Relaxed structures from a DFT study of interstitial H near the interface of amorphous ZrO2 on amorphous Al2O3

They can include metastable forms and reference structures, such as a clean host or a free molecule. Learned potentials proposed many of the starting structures, and made any amorphous part.

A periodic cell (Al52HO158Zr40, charge -1), relaxed in r2SCAN:
251
Lattice="11 0 0 0 11 0 0 0 23.5601" pbc="T T T"
O 0.701 4.514 0.137
Al 3.275 7.141 0.077
Zr 0.016 6.564 0.164
Zr 4.626 2.265 0.422
Zr 1.105 9.47 0.386
O 9.605 3.099 0.516
O 3.721 5.416 0.543
O 7.076 7.248 0.531
O 2.306 0.152 0.576
Zr 8.123 1.788 0.815
Zr 4.471 9.988 1.039
O 10.089 8.291 1.059
Zr 8.028 8.923 1.075
O 1.665 7.553 1.261
O 4.373 7.782 1.405
O 8.602 10.934 1.394
O 7.435 4.979 1.606
O 0.848 1.944 1.671
O 6.3 9.827 1.771
Zr 5.349 5.799 1.877
O 4.32 1.086 1.992
O 5.002 3.676 1.983
O 10.217 5.865 2.114
Zr 10.993 3.812 2.162
O 0.771 9.802 2.401
O 6.938 1.608 2.546
O 3.338 9.878 2.714
Zr 2.09 0.605 2.78
O 1.607 4.329 3.068
Zr 10.643 8.049 3.068
O 8.484 8.949 3.125
Zr 2.966 7.935 3.249
Zr 8.276 5.339 3.424
O 3.926 6.153 3.363
O 6.63 6.7 3.374
Zr 7.384 10.794 3.474
Zr 5.177 2.394 3.582
O 9.486 3.594 3.576
O 1.255 7.043 3.9
O 3.296 1.611 4.128
O 9.075 0.712 4.198
O 6.929 3.898 4.207
O 9.392 6.963 4.391
O 0.993 0.733 4.488
O 6.048 9.55 4.483
O 4.386 3.944 4.65
Zr 2.633 5.022 4.617
Zr 7.455 7.957 4.881
Zr 8.357 2.485 5.025
O 10.918 8.961 4.974
O 6.507 1.39 5.065
O 3.416 8.383 5.159
Zr 10.407 10.83 5.544
O 1.806 3.405 5.636
O 7.534 5.96 5.651
O 8.482 9.646 5.668
Zr 5.806 4.779 5.938
Zr 2.351 1.409 6.005
Zr 10.866 7.155 6.091
O 4.164 0.378 6.238
O 1.566 5.934 6.188
Zr 4.751 9.409 6.2
O 10.047 1.958 6.282
O 10.172 5.173 6.275
O 4.129 5.911 6.459
O 7.731 3.445 6.706
O 6.503 8.29 6.679
O 1.297 10.868 6.805
O 4.888 3.244 7.1
Zr 0.717 4.12 7.21
Zr 5.715 1.381 7.428
Zr 8.488 5.24 7.532
O 1.077 8.083 7.485
O 7.767 0.808 7.598
O 9.358 7.325 7.641
Zr 7.804 9.694 7.601
O 9.918 10.464 7.603
Zr 2.85 6.908 7.73
O 1.596 2.363 7.913
O 6.426 5.329 7.895
O 3.738 8.748 8.018
O 5.813 10.342 7.967
Zr 9.515 1.639 8.26
O 9.984 3.744 8.43
Zr 0.737 9.864 8.478
O 1.594 5.372 8.559
O 3.857 0.954 8.768
Zr 5.113 4.232 8.949
O 6.024 2.314 9.193
O 4.1 6.039 9.426
O 0.017 0.786 9.509
O 8.367 9.302 9.515
O 8.565 5.599 9.559
Zr 4.311 10.119 9.633
Zr 2.206 1.747 9.79
O 3.327 3.578 9.947
O 2.151 10.407 9.877
Zr 9.418 7.447 9.951
O 8.885 2.17 10.128
O 0.024 8.716 10.063
O 5.768 8.549 10.187
O 2.257 7.37 10.255
Zr 2.154 5.29 10.518
O 5.834 0.075 10.746
O 0.81 3.723 10.657
Zr 9.484 4.066 10.685
O 6.04 4.172 10.723
O 10.569 6.074 11.139
Zr 4.507 7.258 11.074
Zr 5.492 2.1 11.175
Zr 7.248 9.68 11.221
O 3.636 1.383 11.384
Zr 10.209 0.831 11.46
O 3.656 9.087 11.482
O 8.373 7.841 11.604
Zr 1.554 8.92 11.572
O 1.253 1.441 11.79
O 8.314 0.263 11.989
O 8.187 4.475 12.232
O 3.236 5.947 12.212
O 10.134 2.722 12.268
O 6.086 6.497 12.265
O 10.979 10.097 12.32
Al 0.845 3.175 12.38
Al 6.331 4.694 12.381
H 4.871 3.6 12.619
Al 2.734 1.211 12.915
O 6.615 2.051 12.885
Al 10.755 6.289 12.904
O 1.132 7.451 13.044
Al 7.489 7.309 13.116
O 0.654 4.781 13.235
O 6.896 9.085 13.172
O 2.135 10.484 13.442
Al 8.181 1.331 13.534
O 2.197 2.893 13.544
O 9.096 6.35 13.728
O 4.286 0.67 13.8
Al 2.755 6.609 13.822
O 9.871 0.752 13.894
Al 8.405 4.558 14.147
Al 0.354 10.678 14.083
O 6.643 4.631 14.158
O 3.563 8.203 14.172
Al 5.676 1.57 14.345
Al 3.622 10.039 14.437
O 8.683 2.827 14.498
O 7.053 0.469 14.731
O 4.372 5.86 14.685
Al 1.538 4.088 14.845
Al 6.862 9.696 14.84
O 6.765 7.32 14.923
O 0.883 1.197 15.124
Al 10.253 2.124 15.132
Al 4.915 7.526 15.196
Al 5.364 4.583 15.328
O 1.948 5.836 15.259
O 10.836 9.637 15.413
O 10.866 3.823 15.535
O 5.199 9.505 15.472
O 5.239 2.769 15.596
O 8.242 9.172 15.818
O 8.458 5.215 15.997
O 3.126 10.843 15.96
Al 8.218 7.291 16.066
Al 2.226 1.358 16.233
O 2.433 3.211 16.173
O 9.995 7.08 16.403
O 9.661 1.211 16.531
Al 9.327 10.412 16.547
Al 10.261 5.19 16.629
Al 0.065 8.452 16.697
O 4.296 7.34 16.859
Al 2.294 6.26 16.996
O 5.839 4.879 17.076
Al 4.361 10.308 17.192
O 1.635 7.922 17.346
Al 5.518 2.382 17.365
Al 7.629 4.667 17.502
O 5.333 0.708 17.601
O 7.258 2.85 17.554
O 0.742 5.505 17.552
O 7.351 7.153 17.661
Al 8.52 1.653 17.761
O 10.344 9.686 17.828
O 8.02 10.976 17.808
O 2.489 1.557 17.945
Al 2.533 3.397 17.972
Al 5.607 7.605 17.991
O 9.607 4.377 18.138
O 3.195 5.175 18.1
O 5.518 9.318 18.204
O 2.965 10.078 18.387
O 4.405 3.157 18.609
Al 4.905 4.971 18.653
Al 2.133 8.661 18.879
Al 6.843 10.267 18.872
O 1.161 3.538 19.15
Al 0.149 5.038 19.219
O 7.606 5.12 19.244
O 9.132 2.055 19.335
Al 2.674 0.507 19.447
O 5.309 6.581 19.366
Al 7.991 6.974 19.444
Al 10.681 10.373 19.428
O 0.843 0.632 19.736
O 9.717 6.882 19.666
O 7.629 8.863 19.682
Al 8.804 3.844 19.775
O 0.685 8.99 19.851
O 1.11 6.24 20.172
O 3.048 7.915 20.159
O 6.683 0.425 20.286
Al 0.975 2.299 20.398
O 2.727 1.99 20.492
O 5.328 4.438 20.467
Al 3.955 3.209 20.583
Al 10.997 7.556 20.604
O 9.439 10.78 20.583
Al 8.246 1.277 20.717
O 10.241 4.245 20.749
O 3.736 10.63 20.755
O 7.812 3.046 21.045
Al 2.682 6.31 21.001
Al 5.706 6.091 21.184
O 7.252 6.968 21.172
O 2.962 4.526 21.343
Al 7.23 8.709 21.392
Al 3.95 8.877 21.384
Al 5.256 0.289 21.45
O 5.046 2.226 21.599
O 5.643 9.367 21.715
Al 6.359 3.471 21.844
O 4.307 6.957 21.94
O 0.419 2.406 22.102
O 0.042 8.074 22.308
Al 9.497 10.625 22.337
O 8.438 1.014 22.486
Al 10.32 3.856 22.553
O 6.363 5.08 22.604
O 8.374 9.288 22.601
O 1.931 6.356 22.652
O 9.387 5.508 22.95
O 3.088 8.932 23.035
Al 2.465 4.552 23.113
O 0.036 10.96 23.083
O 5.09 0.361 23.231
O 2.737 2.78 23.438
Al 1.249 1.535 23.498
O 6.572 2.712 23.496
Al 7.725 5.708 23.538

A periodic cell (Al52HO158Zr40, net moment 1 μB), relaxed in r2SCAN:
251
Lattice="11 0 0 0 11 0 0 0 23.5601" pbc="T T T"
O 0.697 4.5 0.137
Al 3.277 7.125 0.077
Zr 0.015 6.55 0.16
Zr 4.616 2.248 0.423
Zr 1.105 9.455 0.381
O 9.6 3.085 0.516
O 3.72 5.399 0.546
O 7.074 7.233 0.527
O 2.304 0.14 0.574
Zr 8.119 1.78 0.821
Zr 4.475 9.973 1.038
O 10.09 8.278 1.054
Zr 8.03 8.9 1.07
O 1.66 7.539 1.268
O 4.371 7.762 1.41
O 8.589 10.925 1.422
O 7.434 4.964 1.599
O 0.843 1.929 1.665
O 6.303 9.805 1.764
Zr 5.346 5.781 1.874
O 4.333 1.065 1.992
O 4.997 3.661 2
O 10.214 5.853 2.116
Zr 10.996 3.795 2.158
O 0.766 9.789 2.397
O 6.955 1.605 2.589
O 3.335 9.86 2.71
Zr 2.083 0.586 2.766
O 1.614 4.308 3.067
Zr 10.643 8.031 3.061
O 8.493 8.927 3.122
Zr 2.967 7.918 3.243
Zr 8.282 5.326 3.406
O 3.933 6.133 3.369
O 6.642 6.687 3.379
Zr 7.414 10.772 3.452
Zr 5.179 2.379 3.59
O 9.488 3.582 3.574
O 1.254 7.033 3.908
O 3.296 1.589 4.119
O 9.069 0.712 4.212
O 6.939 3.908 4.223
O 9.388 6.943 4.399
O 0.983 0.732 4.472
O 6.054 9.557 4.466
Zr 2.647 4.997 4.606
O 4.397 3.911 4.692
Zr 7.455 7.935 4.88
Zr 8.355 2.487 5.03
O 10.915 8.948 4.967
O 6.485 1.424 5.141
O 3.427 8.381 5.152
Zr 10.414 10.817 5.532
O 1.805 3.397 5.644
O 7.517 5.966 5.708
O 8.483 9.639 5.661
Zr 2.342 1.407 5.979
Zr 5.813 4.753 5.983
Zr 10.886 7.143 6.08
O 1.586 5.919 6.174
Zr 4.768 9.439 6.151
O 4.157 0.41 6.284
O 10.044 1.959 6.284
O 10.18 5.163 6.293
O 4.15 5.91 6.455
O 7.708 3.445 6.721
O 6.497 8.302 6.669
O 1.309 10.856 6.785
O 4.856 3.252 7.184
Zr 0.73 4.122 7.215
Zr 5.761 1.415 7.424
Zr 8.485 5.237 7.547
O 1.093 8.087 7.464
O 7.792 0.802 7.633
Zr 7.816 9.687 7.587
O 9.936 10.454 7.591
Zr 2.87 6.903 7.69
O 9.373 7.316 7.657
O 1.577 2.328 7.916
O 5.827 10.359 7.931
O 6.419 5.297 7.975
O 3.754 8.747 7.976
Zr 9.556 1.615 8.258
O 10.004 3.736 8.437
Zr 0.759 9.87 8.465
O 1.534 5.449 8.555
O 3.983 1.007 8.875
Zr 5.09 4.219 9.025
O 6.173 2.414 9.216
O 4.094 6.065 9.428
O 0.018 0.75 9.528
O 8.405 9.288 9.503
Zr 4.321 10.057 9.546
O 8.595 5.588 9.581
Zr 2.252 1.777 9.784
O 3.214 3.649 9.798
O 2.202 10.43 9.84
Zr 9.478 7.448 9.921
O 8.928 2.169 10.131
O 0.066 8.721 10.062
O 5.799 8.504 10.163
O 2.294 7.416 10.298
Zr 2.115 5.343 10.504
O 0.814 3.714 10.649
Zr 9.598 4.053 10.63
O 5.851 10.969 10.684
Zr 5.638 1.906 11.116
O 5.631 4.066 11.052
O 10.667 6.072 11.101
Zr 4.498 7.275 11.085
Zr 7.296 9.621 11.2
O 3.717 1.592 11.449
Zr 10.197 0.842 11.469
O 3.696 9.124 11.467
O 8.466 7.85 11.609
Zr 1.578 8.955 11.585
O 1.298 1.438 11.767
O 8.234 0.336 11.951
O 8.256 4.471 12.162
O 3.261 5.919 12.211
O 6.182 6.567 12.222
O 10.174 2.722 12.278
Al 6.528 4.832 12.303
O 10.959 10.105 12.313
Al 0.881 3.17 12.373
Al 2.754 1.212 12.913
O 6.503 2.122 12.939
Al 10.791 6.286 12.879
O 1.154 7.46 13.034
Al 7.567 7.353 13.134
H 4.205 3.714 13.233
O 0.697 4.783 13.215
O 6.975 9.106 13.176
O 2.127 10.472 13.413
Al 8.132 1.347 13.529
O 2.219 2.888 13.556
O 9.129 6.325 13.7
O 4.269 0.643 13.817
Al 2.768 6.599 13.816
O 9.829 0.744 13.875
O 6.641 4.637 14.068
O 3.573 8.196 14.148
Al 0.331 10.677 14.074
Al 8.425 4.563 14.154
Al 5.636 1.547 14.401
Al 3.601 10.02 14.436
O 8.659 2.83 14.473
O 7.037 0.475 14.726
O 4.396 5.878 14.677
Al 6.867 9.704 14.846
Al 1.53 4.086 14.852
O 6.79 7.324 14.915
O 0.864 1.196 15.093
Al 10.231 2.122 15.107
Al 4.927 7.543 15.196
Al 5.4 4.607 15.307
O 1.961 5.827 15.255
O 10.827 9.637 15.407
O 10.838 3.833 15.498
O 5.199 9.498 15.452
O 5.236 2.807 15.586
O 8.236 9.181 15.836
O 8.437 5.21 15.978
O 3.079 10.8 15.956
Al 8.208 7.311 16.095
Al 2.196 1.333 16.233
O 2.399 3.189 16.175
O 9.983 7.08 16.397
O 9.644 1.22 16.517
Al 10.244 5.187 16.619
Al 9.328 10.419 16.552
Al 0.06 8.452 16.694
O 4.316 7.363 16.858
Al 2.269 6.247 16.997
O 5.848 4.886 17.065
Al 4.35 10.301 17.186
O 1.63 7.913 17.342
Al 5.505 2.402 17.353
O 5.295 0.73 17.488
Al 7.636 4.656 17.507
O 0.721 5.495 17.543
O 7.248 2.846 17.551
O 7.352 7.156 17.677
Al 8.512 1.654 17.763
O 10.347 9.689 17.825
O 8.023 10.974 17.817
O 2.471 1.539 17.942
Al 2.523 3.381 17.971
Al 5.609 7.62 18.007
O 9.578 4.365 18.116
O 3.188 5.17 18.083
O 5.538 9.341 18.208
O 2.971 10.066 18.393
O 4.394 3.156 18.6
Al 4.899 4.973 18.642
Al 2.132 8.65 18.878
Al 6.887 10.232 18.901
O 1.147 3.534 19.142
Al 0.136 5.039 19.22
O 9.123 2.052 19.338
O 7.599 5.11 19.251
O 5.304 6.579 19.368
Al 10.68 10.366 19.43
Al 2.668 0.496 19.45
Al 7.998 6.949 19.458
O 0.84 0.623 19.744
O 9.729 6.844 19.658
O 7.654 8.835 19.704
Al 8.796 3.833 19.78
O 0.679 8.977 19.846
O 1.117 6.23 20.165
O 3.045 7.908 20.162
O 6.682 0.416 20.281
Al 0.971 2.295 20.393
O 2.725 1.988 20.481
O 5.327 4.427 20.459
Al 3.955 3.203 20.581
Al 0 7.542 20.6
O 9.433 10.775 20.58
Al 8.243 1.271 20.724
O 10.236 4.239 20.743
O 3.731 10.623 20.76
Al 2.682 6.3 21.003
O 7.815 3.038 21.062
Al 5.699 6.075 21.186
O 7.253 6.943 21.184
O 2.961 4.516 21.343
Al 5.254 0.279 21.448
Al 7.229 8.682 21.41
Al 3.946 8.869 21.386
O 5.043 2.215 21.598
O 5.644 9.354 21.709
Al 6.354 3.457 21.85
O 4.305 6.945 21.943
O 0.412 2.397 22.098
O 0.04 8.06 22.304
Al 9.498 10.614 22.331
O 8.432 0.997 22.495
Al 10.314 3.844 22.55
O 6.348 5.064 22.61
O 8.378 9.276 22.605
O 1.929 6.344 22.654
O 9.384 5.494 22.948
O 3.088 8.918 23.04
Al 2.462 4.538 23.112
O 0.034 10.948 23.083
O 5.086 0.348 23.228
O 2.731 2.766 23.436
Al 1.242 1.521 23.49
O 6.563 2.696 23.508
Al 7.72 5.693 23.528

A periodic cell (Al52HO158Zr40, net moment 1 μB), relaxed in r2SCAN:
251
Lattice="11 0 0 0 11 0 0 0 23.5601" pbc="T T T"
Al 7.748 5.631 0.046
O 0.721 4.506 0.086
Zr 0.038 6.547 0.202
Zr 4.612 2.22 0.45
O 9.604 3.081 0.45
Zr 1.098 9.454 0.375
O 2.304 0.124 0.531
O 3.84 5.358 0.51
O 7.026 7.162 0.56
Zr 8.119 1.797 0.862
O 9.988 8.25 1.018
Zr 7.969 8.856 1.044
Zr 4.443 9.974 1.07
O 1.46 7.596 1.448
O 8.544 10.915 1.393
O 4.346 7.73 1.455
O 0.844 1.922 1.615
O 7.41 4.882 1.644
O 6.268 9.778 1.773
O 4.307 1.012 2.001
O 4.95 3.609 2.038
Zr 5.414 5.724 1.954
Zr 10.96 3.783 2.097
O 10.252 5.839 2.12
O 0.632 9.896 2.334
O 6.925 1.583 2.616
Zr 2.022 0.581 2.742
O 3.222 9.811 2.7
O 1.605 4.275 3.027
Zr 10.63 8.06 2.998
O 8.472 8.917 3.1
Zr 2.948 7.867 3.273
O 9.445 3.415 3.377
O 3.914 6.091 3.403
O 6.63 6.688 3.4
Zr 7.433 10.751 3.449
Zr 8.344 5.276 3.524
Zr 5.157 2.349 3.625
O 1.21 7.035 4.009
O 3.263 1.552 4.11
O 9.059 0.736 4.17
O 6.795 3.893 4.205
O 9.405 6.969 4.407
O 0.946 0.757 4.454
O 6.025 9.565 4.459
Zr 2.606 4.927 4.566
O 4.316 3.845 4.763
Zr 7.446 7.922 4.855
O 10.903 8.994 4.919
Zr 8.328 2.558 4.981
O 6.443 1.455 5.215
O 3.421 8.358 5.191
Zr 10.373 10.851 5.482
O 1.699 3.37 5.624
O 8.439 9.691 5.618
O 7.517 5.952 5.688
Zr 2.325 1.419 5.952
Zr 5.807 4.716 5.975
Zr 10.966 7.151 5.976
Zr 4.773 9.46 6.137
O 1.632 5.88 6.183
O 4.141 0.429 6.317
O 10.011 1.974 6.282
O 10.211 5.205 6.299
O 4.196 5.923 6.49
O 7.651 3.466 6.73
O 6.494 8.306 6.654
O 1.308 10.876 6.762
O 4.829 3.273 7.235
Zr 0.737 4.139 7.228
Zr 5.78 1.443 7.401
O 1.105 8.09 7.418
Zr 8.479 5.254 7.509
Zr 2.912 6.906 7.634
Zr 7.82 9.678 7.558
O 9.929 10.458 7.56
O 7.787 0.795 7.68
O 9.329 7.362 7.654
O 1.613 2.355 7.934
O 5.825 10.365 7.924
O 6.42 5.331 7.981
O 3.753 8.75 7.997
Zr 9.549 1.612 8.236
O 10.006 3.746 8.421
Zr 0.747 9.877 8.4
O 1.553 5.497 8.583
O 4.016 1.032 8.938
Zr 5.115 4.261 9.034
O 6.199 2.462 9.221
O 0.019 0.755 9.518
O 4.071 6.101 9.49
O 8.408 9.31 9.495
Zr 4.342 10.07 9.53
O 8.587 5.589 9.557
Zr 2.268 1.798 9.788
O 3.23 3.669 9.83
Zr 9.47 7.464 9.848
O 2.195 10.424 9.822
O 0.08 8.722 10.013
O 8.952 2.187 10.138
O 5.793 8.495 10.203
Zr 2.129 5.343 10.498
O 2.288 7.41 10.496
O 0.822 3.729 10.637
Zr 9.616 4.079 10.585
O 5.872 10.969 10.684
O 10.647 6.077 11.049
Zr 5.624 1.906 11.084
O 5.604 4.066 11.093
Zr 4.46 7.324 11.14
Zr 7.32 9.63 11.185
Zr 10.194 0.9 11.453
O 3.715 1.61 11.482
Zr 1.567 9.082 11.505
O 3.703 9.196 11.489
O 8.455 7.83 11.577
O 1.296 1.467 11.779
O 8.246 0.346 11.952
O 8.292 4.489 12.152
O 10.191 2.773 12.298
Al 6.577 4.827 12.271
O 6.151 6.547 12.271
O 10.936 10.146 12.284
Al 0.889 3.224 12.371
O 3.276 5.96 12.396
Al 10.687 6.327 12.808
Al 2.734 1.251 12.931
O 6.482 2.089 12.936
O 0.952 7.582 13.041
Al 7.559 7.357 13.104
O 0.716 4.89 13.185
O 6.988 9.097 13.163
O 2.113 10.465 13.406
Al 8.125 1.328 13.53
O 2.239 2.964 13.534
H 4.347 5.59 13.734
O 9.081 6.341 13.7
Al 2.382 6.777 13.733
O 4.229 0.657 13.851
O 9.825 0.745 13.885
O 6.662 4.562 14.038
Al 8.45 4.544 14.134
Al 0.318 10.672 14.051
O 3.491 8.141 14.171
Al 5.643 1.498 14.391
Al 3.578 10.013 14.429
O 8.657 2.814 14.48
O 7.036 0.437 14.727
O 4.528 5.726 14.697
Al 1.568 4.117 14.837
Al 6.871 9.664 14.835
O 6.764 7.321 14.908
O 0.897 1.208 15.041
Al 10.25 2.125 15.085
O 2.023 5.863 15.241
Al 4.906 7.542 15.161
O 10.858 3.858 15.449
Al 5.58 4.481 15.395
O 5.174 9.457 15.381
O 10.841 9.647 15.413
O 5.293 2.722 15.639
O 8.245 9.164 15.828
O 8.441 5.2 15.957
O 3.091 10.793 15.97
Al 8.223 7.291 16.061
Al 2.199 1.337 16.217
O 2.408 3.195 16.164
O 10.002 7.073 16.369
O 9.708 1.229 16.52
Al 9.337 10.421 16.546
Al 10.271 5.194 16.601
Al 0.067 8.454 16.705
O 4.308 7.252 16.799
Al 2.324 6.262 17.002
O 5.9 4.879 17.095
Al 4.314 10.286 17.22
Al 5.558 2.322 17.421
O 1.646 7.92 17.353
Al 7.694 4.672 17.54
O 0.748 5.51 17.528
O 5.363 0.641 17.619
O 7.284 2.841 17.578
O 7.375 7.11 17.645
O 8.033 0.003 17.775
Al 8.578 1.668 17.767
O 10.344 9.683 17.83
O 2.501 1.528 17.923
Al 2.544 3.37 17.966
Al 5.618 7.547 17.954
O 9.582 4.376 18.091
O 3.207 5.143 18.082
O 5.517 9.265 18.123
O 2.958 10.058 18.413
O 4.424 3.124 18.581
Al 4.912 4.931 18.66
Al 6.808 10.291 18.803
Al 2.117 8.646 18.909
O 1.142 3.535 19.108
Al 0.154 5.057 19.215
O 9.178 2.047 19.349
O 7.629 5.121 19.278
O 5.308 6.551 19.334
Al 8.026 6.989 19.429
Al 10.665 10.363 19.445
Al 2.659 0.503 19.457
O 9.758 6.868 19.629
O 7.64 8.89 19.606
O 0.834 0.625 19.718
Al 8.805 3.828 19.794
O 0.671 8.98 19.865
O 1.125 6.229 20.204
O 3.047 7.911 20.185
O 6.676 0.425 20.252
Al 0.949 2.3 20.366
O 2.712 2.009 20.456
O 5.317 4.414 20.454
Al 3.944 3.207 20.625
Al 0.002 7.543 20.63
O 9.429 10.769 20.606
Al 8.248 1.254 20.723
O 10.248 4.257 20.726
O 3.716 10.646 20.765
O 7.804 3.01 21.028
Al 2.694 6.308 21.038
Al 5.778 6.061 21.147
O 7.271 7.009 21.115
Al 7.237 8.745 21.319
O 2.954 4.529 21.36
Al 3.954 8.899 21.38
Al 5.26 0.285 21.451
O 5.042 2.208 21.608
O 5.648 9.379 21.649
Al 6.372 3.432 21.864
O 4.383 6.933 21.909
O 0.413 2.393 22.067
O 0.083 8.056 22.326
Al 9.463 10.623 22.372
O 8.403 1.009 22.505
Al 10.335 3.859 22.528
O 6.462 5.056 22.538
O 8.34 9.275 22.585
O 2.02 6.391 22.739
O 9.401 5.501 22.964
Al 2.502 4.54 23.141
O 3.145 8.88 23.058
O 0.026 10.943 23.068
O 5.077 0.323 23.231
O 2.745 2.757 23.421
Al 1.242 1.509 23.455
O 6.552 2.69 23.526
Al 3.505 7.082 23.554
